Relaxed crystal structures

ZnInGaSe4 (I-4), relaxed in r2SCAN+rVV10:
{"group": "I-4", "cell": {"a": 5.564, "c": 11.413}, "sites": [["Zn", "2a", 0, 0, 0], ["In", "2c", 0, 0.5, 0.25], ["Ga", "2b", 0, 0, 0.5], ["Se", "8g", 0.2195, 0.273, 0.6261]]}
